Relaxed crystal structures

Sr2PbFeO6 (I4/m), relaxed in r2SCAN+U:
{"group": "I4/m", "cell": {"a": 5.579, "c": 8.427}, "sites": [["Sr", "4d", 0, 0.5, 0.25], ["Pb", "2a", 0, 0, 0], ["Fe", "2b", 0, 0, 0.5], ["O", "4e", 0, 0, 0.2486], ["O", "8h", 0.2128, 0.3286, 0]]}

CsCo2FeO6 (I-42d), relaxed in r2SCAN+U:
{"group": "I-42d", "cell": {"a": 5.804, "c": 24.381}, "sites": [["Cs", "4b", 0, 0, 0.5], ["Fe", "4a", 0, 0, 0], ["Co", "8c", 0, 0, 0.3343], ["O", "16e", 0.2601, 0.0334, 0.0412], ["O", "8d", 0.5342, 0.25, 0.125]]}

FrCoFeO4 (F-43m), relaxed in r2SCAN+U:
{"group": "F-43m", "cell": {"a": 8.312}, "sites": [["Fr", "4a", 0, 0, 0], ["Co", "4c", 0.25, 0.25, 0.25], ["Fe", "4b", 0.5, 0.5, 0.5], ["O", "16e", 0.373, 0.373, 0.373]]}
